Relaxed surfaces of Y6MgFe2 (Immm)

Miller indices refer to the conventional cell with roughly a = 9.5 Å, b = 9.7 Å, c = 10.2 Å. A slab's termination, or an adsorbate's site, needn't be the most stable one. Unless it was free, the lattice is the bulk crystal's, which may come from another functional.

A (110) slab (16 Fe, 8 Mg and 48 Y atoms, net moment 11.1 μB), relaxed in RPBE:
72
Lattice="10.3035 0 0 0 13.7809 0 0 0 29.0795" pbc="T T F"
Mg 5.152 13.125 7.731
Mg 0 0.573 7.863
Y 0 3.986 8.483
Y 5.152 9.965 8.569
Y 3.021 1.685 9.143
Y 7.282 1.685 9.143
Y 1.952 8.387 9.214
Y 8.351 8.387 9.214
Y 1.948 11.844 9.64
Y 8.356 11.844 9.64
Y 3.285 5.06 9.836
Y 7.019 5.06 9.836
Fe 5.152 2.936 10.535
Fe 0 9.78 10.503
Fe 1.13 3.525 10.898
Fe 9.174 3.525 10.898
Y 5.152 13.188 10.929
Fe 4.026 10.419 10.997
Fe 6.278 10.419 10.997
Y 0 6.247 11.135
Y 0 0.818 11.169
Y 5.152 7.725 11.344
Fe 0 11.445 11.932
Fe 5.152 4.585 12.002
Y 3.197 2.258 12.464
Y 7.107 2.258 12.464
Y 1.941 9.124 12.523
Y 8.362 9.124 12.523
Y 2.383 12.51 13.034
Y 7.92 12.51 13.034
Y 2.81 5.639 13.19
Y 7.494 5.639 13.19
Y 0 3.433 13.759
Y 5.152 10.32 13.83
Mg 0 0.175 14.436
Mg 5.152 0.196 14.488
Mg 0 7.089 14.592
Mg 5.152 7.11 14.643
Y 0 10.746 15.249
Y 5.152 3.853 15.32
Y 2.342 1.646 15.889
Y 7.961 1.646 15.889
Y 2.768 8.556 16.045
Y 7.535 8.556 16.045
Y 1.955 5.027 16.615
Y 8.348 5.027 16.615
Y 3.21 11.942 16.556
Y 7.093 11.942 16.556
Fe 0 2.7 17.077
Fe 5.152 9.621 17.147
Y 0 13.341 17.736
Y 5.152 1.039 17.944
Y 5.152 6.467 17.911
Fe 1.126 10.648 18.082
Fe 9.178 10.648 18.082
Fe 4.022 3.761 18.182
Fe 6.281 3.761 18.182
Y 0 7.878 18.15
Fe 0 4.349 18.544
Fe 5.152 11.287 18.576
Y 1.867 2.225 19.243
Y 8.437 2.225 19.243
Y 3.204 9.222 19.44
Y 7.1 9.222 19.44
Y 2.131 5.6 19.937
Y 8.173 5.6 19.937
Y 3.199 12.679 19.866
Y 7.104 12.679 19.866
Y 0 11.102 20.51
Y 5.152 3.3 20.597
Mg 5.152 6.712 21.216
Mg 0 7.941 21.348

A (110) slab with H added as an adsorbate (16 Fe, 1 H, 8 Mg and 48 Y atoms, net moment 11.2 μB), relaxed in RPBE with the first 56 atoms held:
73
Lattice="10.3035 0 0 0 13.7809 0 0 0 29.0795" pbc="T T F"
Mg 5.152 13.125 6.481
Mg 0 0.573 6.613
Y 0 3.986 7.233
Y 5.152 9.965 7.319
Y 3.021 1.685 7.893
Y 7.282 1.685 7.893
Y 1.952 8.387 7.964
Y 8.351 8.387 7.964
Y 1.948 11.844 8.39
Y 8.356 11.844 8.39
Y 3.285 5.06 8.586
Y 7.019 5.06 8.586
Fe 5.152 2.936 9.285
Fe 0 9.78 9.253
Fe 1.13 3.525 9.648
Fe 9.174 3.525 9.648
Fe 4.026 10.419 9.747
Fe 6.278 10.419 9.747
Y 5.152 13.188 9.679
Y 0 0.818 9.919
Y 0 6.247 9.885
Y 5.152 7.725 10.094
Fe 0 11.445 10.682
Fe 5.152 4.585 10.752
Y 3.197 2.258 11.214
Y 7.107 2.258 11.214
Y 1.941 9.124 11.273
Y 8.362 9.124 11.273
Y 2.383 12.51 11.784
Y 7.92 12.51 11.784
Y 2.81 5.639 11.94
Y 7.494 5.639 11.94
Y 0 3.433 12.509
Y 5.152 10.32 12.58
Mg 0 0.175 13.186
Mg 5.152 0.196 13.238
Mg 0 7.089 13.342
Mg 5.152 7.11 13.393
Y 0 10.746 13.999
Y 5.152 3.853 14.07
Y 2.342 1.646 14.639
Y 7.961 1.646 14.639
Y 2.768 8.556 14.795
Y 7.535 8.556 14.795
Y 3.21 11.942 15.306
Y 7.093 11.942 15.306
Y 1.955 5.027 15.365
Y 8.348 5.027 15.365
Fe 0 2.7 15.827
Fe 5.152 9.621 15.897
Y 0 13.341 16.486
Y 5.152 6.467 16.661
Fe 1.126 10.648 16.832
Fe 9.178 10.648 16.832
Fe 4.022 3.761 16.932
Fe 6.281 3.761 16.932
Y 5.174 1.04 16.691
Y 0.026 7.909 16.927
Fe 10.301 4.353 17.293
Fe 5.191 11.276 17.33
Y 1.867 2.229 17.991
Y 8.434 2.23 17.988
Y 7.114 9.203 18.196
Y 3.191 9.325 18.295
Y 7.176 12.657 18.606
Y 2.12 5.617 18.697
Y 8.157 5.589 18.676
Y 3.292 12.678 18.688
Y 5.139 3.278 19.346
Y 0.235 11.069 19.294
H 2.451 10.953 19.847
Mg 5.158 6.703 19.965
Mg 10.17 7.923 20.112

A (110) slab with OH added as an adsorbate (16 Fe, 1 H, 8 Mg, 1 O and 48 Y atoms, net moment 11 μB), relaxed in RPBE with the first 56 atoms held:
74
Lattice="10.3035 0 0 0 13.7809 0 0 0 29.0795" pbc="T T F"
Mg 5.152 13.125 6.481
Mg 0 0.573 6.613
Y 0 3.986 7.233
Y 5.152 9.965 7.319
Y 3.021 1.685 7.893
Y 7.282 1.685 7.893
Y 1.952 8.387 7.964
Y 8.351 8.387 7.964
Y 1.948 11.844 8.39
Y 8.356 11.844 8.39
Y 3.285 5.06 8.586
Y 7.019 5.06 8.586
Fe 5.152 2.936 9.285
Fe 0 9.78 9.253
Fe 1.13 3.525 9.648
Fe 9.174 3.525 9.648
Fe 4.026 10.419 9.747
Fe 6.278 10.419 9.747
Y 5.152 13.188 9.679
Y 0 0.818 9.919
Y 0 6.247 9.885
Y 5.152 7.725 10.094
Fe 0 11.445 10.682
Fe 5.152 4.585 10.752
Y 3.197 2.258 11.214
Y 7.107 2.258 11.214
Y 1.941 9.124 11.273
Y 8.362 9.124 11.273
Y 2.383 12.51 11.784
Y 7.92 12.51 11.784
Y 2.81 5.639 11.94
Y 7.494 5.639 11.94
Y 0 3.433 12.509
Y 5.152 10.32 12.58
Mg 0 0.175 13.186
Mg 5.152 0.196 13.238
Mg 0 7.089 13.342
Mg 5.152 7.11 13.393
Y 0 10.746 13.999
Y 5.152 3.853 14.07
Y 2.342 1.646 14.639
Y 7.961 1.646 14.639
Y 2.768 8.556 14.795
Y 7.535 8.556 14.795
Y 3.21 11.942 15.306
Y 7.093 11.942 15.306
Y 1.955 5.027 15.365
Y 8.348 5.027 15.365
Fe 0 2.7 15.827
Fe 5.152 9.621 15.897
Y 0 13.341 16.486
Y 5.152 6.467 16.661
Fe 1.126 10.648 16.832
Fe 9.178 10.648 16.832
Fe 4.022 3.761 16.932
Fe 6.281 3.761 16.932
Y 5.189 1.05 16.677
Y 0.026 7.917 16.941
Fe 10.3 4.353 17.292
Fe 5.213 11.283 17.322
Y 1.87 2.238 17.989
Y 8.438 2.231 17.99
Y 7.108 9.201 18.2
Y 3.21 9.337 18.286
Y 7.198 12.659 18.597
Y 2.114 5.63 18.703
Y 8.137 5.579 18.667
Y 3.343 12.713 18.702
Y 5.133 3.279 19.345
Y 0.221 11.026 19.312
Mg 5.154 6.72 19.969
Mg 10.072 7.884 20.136
O 2.453 11.042 20.053
H 2.74 10.842 20.961

A (110) slab with H added as an adsorbate (16 Fe, 1 H, 8 Mg and 48 Y atoms, net moment 11.1 μB), relaxed in RPBE with the first 38 atoms held:
73
Lattice="10.3035 0 0 0 13.7809 0 0 0 29.0795" pbc="T T F"
Mg 5.152 13.125 6.481
Mg 0 0.573 6.613
Y 0 3.986 7.233
Y 5.152 9.965 7.319
Y 3.021 1.685 7.893
Y 7.282 1.685 7.893
Y 1.952 8.387 7.964
Y 8.351 8.387 7.964
Y 1.948 11.844 8.39
Y 8.356 11.844 8.39
Y 3.285 5.06 8.586
Y 7.019 5.06 8.586
Fe 5.152 2.936 9.285
Fe 0 9.78 9.253
Fe 1.13 3.525 9.648
Fe 9.174 3.525 9.648
Fe 4.026 10.419 9.747
Fe 6.278 10.419 9.747
Y 5.152 13.188 9.679
Y 0 0.818 9.919
Y 0 6.247 9.885
Y 5.152 7.725 10.094
Fe 0 11.445 10.682
Fe 5.152 4.585 10.752
Y 3.197 2.258 11.214
Y 7.107 2.258 11.214
Y 1.941 9.124 11.273
Y 8.362 9.124 11.273
Y 2.383 12.51 11.784
Y 7.92 12.51 11.784
Y 2.81 5.639 11.94
Y 7.494 5.639 11.94
Y 0 3.433 12.509
Y 5.152 10.32 12.58
Mg 0 0.175 13.186
Mg 5.152 0.196 13.238
Mg 0 7.089 13.342
Mg 5.152 7.11 13.393
Y 10.3 10.738 13.968
Y 5.154 3.851 14.073
Y 2.353 1.638 14.639
Y 7.976 1.644 14.635
Y 2.755 8.56 14.805
Y 7.542 8.564 14.816
Y 7.09 11.956 15.261
Y 1.958 5.014 15.374
Y 8.349 5.019 15.363
Y 3.188 11.922 15.398
Fe 0.011 2.689 15.836
Fe 5.16 9.629 15.891
Y 0.024 13.318 16.476
Fe 0.995 10.499 16.645
Y 5.19 1.038 16.689
Y 5.133 6.47 16.668
Fe 9.086 10.655 16.845
Fe 4.018 3.762 16.945
Fe 6.273 3.759 16.934
Y 0.01 7.854 16.925
Fe 0.002 4.346 17.296
Fe 5.236 11.275 17.334
Y 1.878 2.199 17.992
Y 8.445 2.232 17.98
Y 7.091 9.178 18.231
Y 3.18 9.332 18.223
Y 7.259 12.645 18.559
Y 2.114 5.603 18.71
Y 8.144 5.574 18.681
Y 3.409 12.689 18.753
Y 0.259 11.039 19.194
Y 5.139 3.267 19.352
H 2.458 10.935 19.758
Mg 5.142 6.694 19.967
Mg 10.141 7.924 20.116

A (110) slab with CO added as an adsorbate (1 C, 16 Fe, 8 Mg, 1 O and 48 Y atoms, net moment 10.6 μB), relaxed in RPBE with the first 38 atoms held:
74
Lattice="10.3035 0 0 0 13.7809 0 0 0 29.0795" pbc="T T F"
Mg 5.152 13.125 6.481
Mg 0 0.573 6.613
Y 0 3.986 7.233
Y 5.152 9.965 7.319
Y 3.021 1.685 7.893
Y 7.282 1.685 7.893
Y 1.952 8.387 7.964
Y 8.351 8.387 7.964
Y 1.948 11.844 8.39
Y 8.356 11.844 8.39
Y 3.285 5.06 8.586
Y 7.019 5.06 8.586
Fe 5.152 2.936 9.285
Fe 0 9.78 9.253
Fe 1.13 3.525 9.648
Fe 9.174 3.525 9.648
Fe 4.026 10.419 9.747
Fe 6.278 10.419 9.747
Y 5.152 13.188 9.679
Y 0 0.818 9.919
Y 0 6.247 9.885
Y 5.152 7.725 10.094
Fe 0 11.445 10.682
Fe 5.152 4.585 10.752
Y 3.197 2.258 11.214
Y 7.107 2.258 11.214
Y 1.941 9.124 11.273
Y 8.362 9.124 11.273
Y 2.383 12.51 11.784
Y 7.92 12.51 11.784
Y 2.81 5.639 11.94
Y 7.494 5.639 11.94
Y 0 3.433 12.509
Y 5.152 10.32 12.58
Mg 0 0.175 13.186
Mg 5.152 0.196 13.238
Mg 0 7.089 13.342
Mg 5.152 7.11 13.393
Y 0.002 10.733 13.999
Y 5.144 3.853 14.07
Y 7.937 1.644 14.618
Y 2.368 1.644 14.652
Y 2.783 8.564 14.793
Y 7.52 8.561 14.794
Y 8.312 5.043 15.337
Y 3.224 11.934 15.309
Y 7.094 11.936 15.306
Y 1.972 5.047 15.378
Fe 0.004 2.62 15.658
Fe 5.155 9.6 15.92
Y 0.006 13.344 16.45
Y 5.155 1.035 16.696
Y 5.159 6.445 16.694
Fe 1.135 10.633 16.833
Fe 9.19 10.646 16.832
Fe 4.028 3.729 16.935
Fe 6.292 3.738 16.923
Y 0.008 7.893 16.855
Fe 0.016 4.284 17.121
Fe 5.164 11.275 17.332
Y 8.507 2.228 17.964
Y 1.804 2.215 18.08
Y 3.207 9.21 18.202
Y 7.124 9.218 18.199
Y 3.236 12.662 18.618
Y 7.101 12.682 18.613
Y 8.296 5.507 18.725
Y 2.039 5.491 18.825
C 10.263 3.94 18.927
Y 0.015 11.231 19.241
Y 5.217 3.284 19.326
O 1.054 3.656 19.743
Mg 5.181 6.69 19.953
Mg 10.293 8.083 20.02

A (110) slab with CO added as an adsorbate (1 C, 16 Fe, 8 Mg, 1 O and 48 Y atoms, net moment 11 μB), relaxed in RPBE with the first 38 atoms held:
74
Lattice="10.3035 0 0 0 13.7809 0 0 0 29.0795" pbc="T T F"
Mg 5.152 13.125 6.481
Mg 0 0.573 6.613
Y 0 3.986 7.233
Y 5.152 9.965 7.319
Y 3.021 1.685 7.893
Y 7.282 1.685 7.893
Y 1.952 8.387 7.964
Y 8.351 8.387 7.964
Y 1.948 11.844 8.39
Y 8.356 11.844 8.39
Y 3.285 5.06 8.586
Y 7.019 5.06 8.586
Fe 5.152 2.936 9.285
Fe 0 9.78 9.253
Fe 1.13 3.525 9.648
Fe 9.174 3.525 9.648
Fe 4.026 10.419 9.747
Fe 6.278 10.419 9.747
Y 5.152 13.188 9.679
Y 0 0.818 9.919
Y 0 6.247 9.885
Y 5.152 7.725 10.094
Fe 0 11.445 10.682
Fe 5.152 4.585 10.752
Y 3.197 2.258 11.214
Y 7.107 2.258 11.214
Y 1.941 9.124 11.273
Y 8.362 9.124 11.273
Y 2.383 12.51 11.784
Y 7.92 12.51 11.784
Y 2.81 5.639 11.94
Y 7.494 5.639 11.94
Y 0 3.433 12.509
Y 5.152 10.32 12.58
Mg 0 0.175 13.186
Mg 5.152 0.196 13.238
Mg 0 7.089 13.342
Mg 5.152 7.11 13.393
Y 10.3 10.733 13.987
Y 5.166 3.854 14.063
Y 2.34 1.677 14.619
Y 7.944 1.652 14.653
Y 7.559 8.549 14.779
Y 2.753 8.557 14.803
Y 3.223 11.94 15.289
Y 1.968 5.039 15.365
Y 8.387 5 15.382
Y 7.104 11.924 15.417
Fe 0.017 2.677 15.829
Fe 5.154 9.568 15.851
Y -0.001 13.324 16.462
Y 5.078 1.029 16.711
Y 5.187 6.457 16.652
Fe 9.279 10.506 16.691
Fe 6.323 3.732 16.935
Fe 4.072 3.798 16.865
Y 10.298 7.864 16.914
Fe 1.203 10.667 16.876
Fe 0.054 4.324 17.32
Fe 5.097 11.2 17.299
Y 8.517 2.209 17.981
Y 1.998 2.136 18.117
Y 3.225 9.163 18.219
Y 7.088 9.254 18.166
Y 2.156 5.599 18.693
Y 8.213 5.567 18.716
Y 3.126 12.661 18.667
Y 6.743 12.771 18.794
C 3.873 1.157 18.939
O 5.123 0.536 19.213
Y 10.098 11.105 19.195
Y 5.156 3.137 19.412
Mg 5.173 6.619 19.961
Mg 0.051 7.961 20.102

A (110) slab (16 Fe, 8 Mg and 48 Y atoms, net moment 11 μB), relaxed in RPBE with the first 38 atoms held:
72
Lattice="10.3035 0 0 0 13.7809 0 0 0 29.0795" pbc="T T F"
Mg 5.152 13.125 6.481
Mg 0 0.573 6.613
Y 0 3.986 7.233
Y 5.152 9.965 7.319
Y 3.021 1.685 7.893
Y 7.282 1.685 7.893
Y 1.952 8.387 7.964
Y 8.351 8.387 7.964
Y 1.948 11.844 8.39
Y 8.356 11.844 8.39
Y 3.285 5.06 8.586
Y 7.019 5.06 8.586
Fe 5.152 2.936 9.285
Fe 0 9.78 9.253
Fe 1.13 3.525 9.648
Fe 9.174 3.525 9.648
Fe 4.026 10.419 9.747
Fe 6.278 10.419 9.747
Y 5.152 13.188 9.679
Y 0 0.818 9.919
Y 0 6.247 9.885
Y 5.152 7.725 10.094
Fe 0 11.445 10.682
Fe 5.152 4.585 10.752
Y 3.197 2.258 11.214
Y 7.107 2.258 11.214
Y 1.941 9.124 11.273
Y 8.362 9.124 11.273
Y 2.383 12.51 11.784
Y 7.92 12.51 11.784
Y 2.81 5.639 11.94
Y 7.494 5.639 11.94
Y 0 3.433 12.509
Y 5.152 10.32 12.58
Mg 0 0.175 13.186
Mg 5.152 0.196 13.238
Mg 0 7.089 13.342
Mg 5.152 7.11 13.393
Y 0 10.746 13.998
Y 5.151 3.852 14.07
Y 2.34 1.647 14.639
Y 7.96 1.647 14.64
Y 2.769 8.557 14.801
Y 7.537 8.557 14.794
Y 3.212 11.944 15.3
Y 7.097 11.941 15.316
Y 1.954 5.027 15.366
Y 8.347 5.027 15.366
Fe 10.302 2.698 15.827
Fe 5.15 9.621 15.9
Y 10.301 13.341 16.484
Y 5.148 1.036 16.694
Y 5.153 6.465 16.662
Fe 9.195 10.631 16.811
Fe 1.142 10.656 16.845
Fe 4.024 3.758 16.93
Fe 6.281 3.756 16.93
Y 10.302 7.878 16.903
Fe 10.301 4.346 17.294
Fe 5.144 11.288 17.324
Y 1.866 2.228 17.991
Y 8.434 2.218 17.995
Y 3.207 9.216 18.197
Y 7.105 9.229 18.184
Y 3.176 12.676 18.606
Y 7.073 12.68 18.634
Y 2.131 5.598 18.687
Y 8.175 5.598 18.688
Y 5.152 3.294 19.346
Y 10.276 11.098 19.257
Mg 5.154 6.713 19.966
Mg 0.001 7.938 20.1

A (110) slab with Fe4Y12 beyond the crystal's formula (8 Fe, 2 Mg and 24 Y atoms, net moment 5.6 μB), relaxed in r2SCAN:
34
Lattice="8.5724 0 0 -2.3763 8.2364 0 0 0 27.6222" pbc="T T F"
Y 5.588 2.245 7.83
Y 0.707 3.317 8.488
Y 3.205 6.638 8.488
Y 2.747 0.274 9.049
Y 6.694 5.521 9.049
Fe 0.903 5.769 9.844
Fe 5.173 1.111 10.244
Fe 6.563 2.958 10.244
Y 3.687 3.675 10.339
Y 7.992 0.436 10.518
Fe -0.453 6.79 11.341
Y 0.261 3.806 11.806
Y 2.612 6.93 11.806
Y 2.525 1.067 12.394
Y 5.871 5.514 12.394
Y 5.968 1.959 13.071
Mg 8.542 0.023 13.811
Mg 3.068 4.141 13.811
Y 0.168 6.323 14.551
Y 0.265 2.767 15.228
Y 3.611 7.215 15.228
Y 3.524 1.352 15.816
Y 5.874 4.476 15.816
Fe 6.589 1.492 16.282
Y -1.856 7.845 17.104
Y 2.449 4.607 17.283
Fe -0.427 5.324 17.378
Fe 0.962 7.171 17.378
Fe 5.232 2.513 17.778
Y -0.558 2.761 18.573
Y 3.388 8.008 18.573
Y 2.931 1.644 19.135
Y 5.429 4.965 19.135
Y 0.547 6.037 19.792

A (110) slab (8 Fe, 4 Mg and 24 Y atoms, net moment 4.8 μB), relaxed in r2SCAN:
36
Lattice="8.5724 0 0 -2.3763 8.2364 0 0 0 29.0007" pbc="T T F"
Mg 8.221 0.265 7.97
Y 5.543 2.279 8.449
Y 0.698 3.314 9.138
Y 3.206 6.647 9.138
Y 2.699 0.293 9.742
Y 6.663 5.562 9.742
Fe 0.89 5.779 10.534
Fe 5.168 1.112 10.905
Fe 6.56 2.963 10.905
Y 3.685 3.677 11.046
Y 7.997 0.433 11.224
Fe -0.449 6.786 12.052
Y 0.26 3.806 12.486
Y 2.612 6.931 12.486
Y 2.528 1.066 13.095
Y 5.872 5.512 13.095
Y 5.963 1.963 13.748
Mg 8.542 0.023 14.5
Mg 3.068 4.141 14.5
Y 0.172 6.319 15.253
Y 0.264 2.77 15.905
Y 3.608 7.215 15.905
Y 3.524 1.351 16.515
Y 5.875 4.476 16.515
Fe 6.584 1.495 16.949
Y -1.861 7.849 17.777
Y 2.451 4.605 17.955
Fe -0.424 5.319 18.096
Fe 0.968 7.17 18.096
Fe 5.246 2.502 18.467
Y -0.527 2.719 19.259
Y 3.437 7.989 19.259
Y 2.93 1.635 19.863
Y 5.437 4.968 19.863
Y 0.593 6.003 20.552
Mg -2.085 8.017 21.031

A (110) slab with Fe2MgY4 beyond the crystal's formula (8 Fe, 4 Mg and 22 Y atoms, net moment 7.9 μB), relaxed in r2SCAN:
34
Lattice="8.5724 0 0 -2.3763 8.2364 0 0 0 27.6222" pbc="T T F"
Y 5.861 2.089 7.887
Y 3.195 6.694 8.5
Mg 0.596 3.242 8.747
Y 2.702 0.329 9
Y 6.725 5.513 9.04
Fe 0.917 5.857 9.836
Y 3.677 3.665 10.25
Fe 5.146 1.09 10.259
Fe 6.533 2.983 10.336
Y 7.983 0.445 10.518
Fe -0.486 6.821 11.321
Y 0.283 3.848 11.817
Y 2.599 6.916 11.818
Y 2.55 1.084 12.392
Y 5.85 5.486 12.381
Y 5.972 1.959 13.062
Mg 8.542 0.023 13.811
Mg 3.068 4.141 13.811
Y 0.163 6.323 14.56
Y 0.286 2.796 15.241
Y 3.586 7.198 15.231
Y 3.537 1.366 15.804
Y 5.852 4.434 15.805
Fe 6.622 1.461 16.302
Y -1.847 7.837 17.105
Fe -0.397 5.299 17.286
Y 2.458 4.616 17.373
Fe 0.99 7.192 17.363
Fe 5.219 2.425 17.786
Y -0.589 2.769 18.582
Y 3.434 7.952 18.622
Mg 5.539 5.04 18.875
Y 2.94 1.588 19.122
Y 0.275 6.193 19.735

A (110) slab with Fe2MgY4 beyond the crystal's formula (8 Fe, 4 Mg and 22 Y atoms, net moment 7.3 μB), relaxed in r2SCAN:
34
Lattice="8.5724 0 0 -2.3763 8.2364 0 0 0 27.6222" pbc="T T F"
Mg 5.459 2.342 7.934
Y 0.595 3.278 8.483
Y 3.212 6.756 8.483
Y 2.721 0.305 9.074
Y 6.658 5.538 9.074
Fe 0.911 5.764 9.781
Fe 5.165 1.157 10.264
Fe 6.516 2.954 10.264
Y 3.611 3.732 10.315
Y 7.991 0.437 10.569
Fe -0.46 6.795 11.319
Y 0.236 3.817 11.789
Y 2.594 6.952 11.789
Y 2.538 1.087 12.395
Y 5.855 5.497 12.395
Y 5.963 1.963 13.068
Mg 8.542 0.023 13.811
Mg 3.068 4.141 13.811
Y 0.173 6.319 14.554
Y 0.28 2.785 15.228
Y 3.598 7.195 15.228
Y 3.541 1.33 15.833
Y 5.9 4.465 15.833
Fe 6.596 1.487 16.303
Y -1.855 7.844 17.054
Y 2.524 4.55 17.307
Fe -0.381 5.328 17.358
Fe 0.971 7.125 17.358
Fe 5.225 2.518 17.841
Y -0.522 2.744 18.548
Y 3.415 7.977 18.548
Y 2.924 1.526 19.139
Y 5.541 5.004 19.139
Mg 0.676 5.94 19.688

A (110) slab with Fe2Mg3 beyond the crystal's formula (16 Fe, 10 Mg and 42 Y atoms, net moment 16.4 μB), relaxed in r2SCAN:
68
Lattice="8.5724 0 0 -3.8197 16.4728 0 0 0 27.6222" pbc="T T F"
Y 2.772 2.182 7.895
Mg 5.043 10.179 8.014
Y -0.757 3.379 8.512
Y 5.376 6.671 8.544
Mg 1.978 11.227 8.701
Mg -1.092 15.208 8.724
Y 4.205 13.685 8.949
Y -0.289 8.532 9.001
Y 5.722 0.25 9.069
Y 1.886 5.548 9.066
Fe 1.327 13.847 9.626
Fe -0.881 5.844 9.848
Y -1.185 11.977 10.007
Fe 3.338 1.141 10.321
Fe 1.949 3.001 10.298
Fe 5.896 9.356 10.328
Y 4.836 3.661 10.353
Fe 4.57 11.224 10.364
Y 0.483 0.471 10.492
Y 3.031 8.655 10.578
Fe 2.749 14.909 11.103
Fe 0.481 6.871 11.35
Y -0.29 3.855 11.819
Y 5.985 6.931 11.844
Y 2.152 12.053 11.797
Y -0.184 15.145 11.793
Y 5.111 13.67 12.295
Y 6.083 1.026 12.394
Y 2.7 5.529 12.427
Y -0.263 9.401 12.353
Y 2.598 1.955 13.054
Y 4.974 10.213 13.112
Mg 5.504 4.141 13.811
Mg 2.33 8.332 13.783
Mg -0.692 12.377 13.811
Mg -3.713 16.423 13.84
Y 2.216 14.542 14.51
Y -0.161 6.327 14.568
Y -0.263 2.753 15.196
Y 4.926 7.255 15.228
Y 2.078 11.084 15.328
Y -1.12 15.354 15.269
Y 5.024 1.351 15.778
Y 2.727 4.427 15.804
Y -1.199 9.61 15.829
Y 5.037 12.702 15.825
Fe 1.956 1.411 16.272
Fe 4.44 9.845 16.519
Y 4.158 16.099 17.044
Y 1.953 7.811 17.131
Y 6.173 4.621 17.269
Fe 0.488 5.281 17.324
Fe -0.902 7.14 17.301
Fe 2.619 13.53 17.258
Fe 1.293 15.398 17.294
Y -0.198 12.778 17.616
Fe 3.318 2.437 17.775
Fe 5.862 10.908 17.996
Y 0.551 2.733 18.556
Y 5.287 8.032 18.554
Y -1.094 16.223 18.622
Y 2.984 11.07 18.674
Mg -0.291 9.546 18.898
Mg 5.212 13.528 18.921
Y 5.633 1.611 19.078
Y 3.193 4.903 19.11
Mg 2.146 14.575 19.608
Y -0.335 6.099 19.727

A (110) slab with Mg8 beyond the crystal's formula (8 Fe, 12 Mg and 24 Y atoms, net moment 7.7 μB), relaxed in r2SCAN:
44
Lattice="8.5724 0 0 -2.3763 8.2364 0 0 0 31.8677" pbc="T T F"
Mg 2.858 1.082 8.19
Mg 5.949 5.191 8.19
Mg 3.205 4.038 8.852
Mg 0.396 6.151 8.947
Mg -2.31 8.186 9.229
Y 5.723 2.143 9.849
Y 0.561 3.187 10.464
Y 3.29 6.814 10.464
Y 2.786 0.375 11.195
Y 6.608 5.456 11.195
Fe 0.89 5.779 11.816
Y 3.638 3.712 12.335
Fe 5.172 1.161 12.456
Fe 6.514 2.945 12.456
Y 7.998 0.432 12.654
Fe -0.403 6.752 13.463
Y 0.29 3.799 13.863
Y 2.627 6.904 13.863
Y 2.559 1.081 14.532
Y 5.866 5.478 14.532
Y 5.958 1.966 15.231
Mg 8.542 0.023 15.934
Mg 3.068 4.141 15.934
Y 0.177 6.315 16.637
Y 0.269 2.804 17.336
Y 3.577 7.2 17.336
Y 3.509 1.377 18.005
Y 5.845 4.483 18.005
Fe 6.539 1.53 18.405
Y -1.863 7.85 19.214
Fe -0.379 5.337 19.411
Fe 0.964 7.121 19.411
Y 2.498 4.569 19.532
Fe 5.245 2.503 20.052
Y -0.472 2.826 20.673
Y 3.35 7.907 20.673
Y 2.846 1.468 21.404
Y 5.574 5.095 21.404
Y 0.413 6.138 22.019
Mg 8.445 0.096 22.639
Mg 5.74 2.131 22.921
Mg 2.931 4.244 23.016
Mg 0.187 3.091 23.678
Mg 3.278 7.2 23.678

A (110) slab with Fe2Mg3 beyond the crystal's formula (16 Fe, 10 Mg and 42 Y atoms, net moment 15.6 μB), relaxed in r2SCAN:
68
Lattice="8.5724 0 0 -3.8197 16.4728 0 0 0 27.6222" pbc="T T F"
Y 2.711 2.076 7.885
Y 4.98 10.072 7.925
Y -0.673 3.369 8.514
Mg -1.103 15.178 8.742
Mg 5.402 6.707 8.759
Mg 1.906 11.224 8.757
Y 5.719 0.262 9.045
Y 1.985 5.571 9.02
Y -0.296 8.468 9.001
Y 4.201 13.702 8.98
Fe 1.308 13.867 9.642
Fe -0.763 5.77 9.86
Y -1.256 11.942 10.048
Fe 3.353 1.147 10.331
Fe 1.956 3.013 10.265
Y 4.861 3.664 10.282
Fe 5.906 9.357 10.328
Fe 4.491 11.209 10.321
Y 0.493 0.469 10.497
Y 3.04 8.632 10.588
Fe 2.723 14.928 11.12
Fe 0.533 6.865 11.342
Y -0.283 3.839 11.829
Y 6.034 6.89 11.834
Y 2.124 12.08 11.818
Y -0.21 15.138 11.804
Y 5.086 13.717 12.328
Y 6.039 1.039 12.382
Y 2.715 5.472 12.415
Y -0.211 9.385 12.363
Y 2.585 1.943 13.058
Y 5 10.218 13.097
Mg 0.068 0.01 13.837
Mg 5.504 4.141 13.811
Mg 2.369 8.271 13.786
Mg -0.692 12.377 13.811
Y 2.189 14.536 14.525
Y -0.148 6.339 14.565
Y -0.278 2.809 15.207
Y 4.97 7.243 15.24
Y 2.104 11.037 15.294
Y -1.172 15.37 15.259
Y 4.975 1.392 15.788
Y 2.72 4.443 15.794
Y -1.173 9.616 15.818
Y 5.066 12.675 15.804
Fe 1.904 1.416 16.28
Fe 4.467 9.826 16.502
Y 4.149 16.122 17.035
Y 1.943 7.813 17.125
Y 6.148 4.618 17.34
Fe -0.916 7.134 17.291
Fe 2.698 13.546 17.302
Fe 1.284 15.398 17.294
Fe 0.481 5.269 17.357
Y -0.127 12.813 17.575
Fe 3.2 2.512 17.762
Fe 5.882 10.887 17.98
Y 0.451 2.711 18.602
Y 5.29 8.02 18.577
Y 2.988 11.052 18.642
Y -1.087 16.287 18.621
Mg 5.607 1.575 18.864
Mg -0.28 9.576 18.88
Mg 5.283 13.531 18.865
Y 3.11 4.912 19.108
Y -0.274 6.206 19.737
Y 2.209 14.683 19.697

A (110) slab with Fe2Mg3Y2 beyond the crystal's formula (8 Fe, 6 Mg and 20 Y atoms, net moment 8.2 μB), relaxed in r2SCAN:
34
Lattice="8.5724 0 0 -2.3763 8.2364 0 0 0 27.6222" pbc="T T F"
Y 6.014 1.925 7.918
Mg 0.512 3.057 8.77
Mg 3.401 6.897 8.77
Y 2.76 0.255 9.006
Y 6.716 5.514 9.006
Fe 0.993 5.702 9.704
Y 3.658 3.697 10.108
Fe 5.121 1.135 10.316
Fe 6.525 3.002 10.316
Y 8.004 0.428 10.558
Fe -0.423 6.767 11.19
Y 0.27 3.864 11.832
Y 2.559 6.906 11.832
Y 2.565 1.099 12.368
Y 5.851 5.468 12.368
Y 5.967 1.96 13.078
Mg 8.542 0.023 13.811
Mg 3.068 4.141 13.811
Y 0.169 6.322 14.544
Y 0.284 2.814 15.254
Y 3.571 7.183 15.254
Y 3.577 1.376 15.79
Y 5.866 4.418 15.79
Fe 6.559 1.515 16.432
Y -1.868 7.854 17.064
Fe -0.39 5.28 17.306
Fe 1.015 7.147 17.306
Y 2.478 4.585 17.514
Fe 5.142 2.58 17.918
Y -0.581 2.767 18.616
Y 3.376 8.027 18.616
Mg 2.735 1.385 18.852
Mg 5.623 5.225 18.852
Y 0.122 6.357 19.704
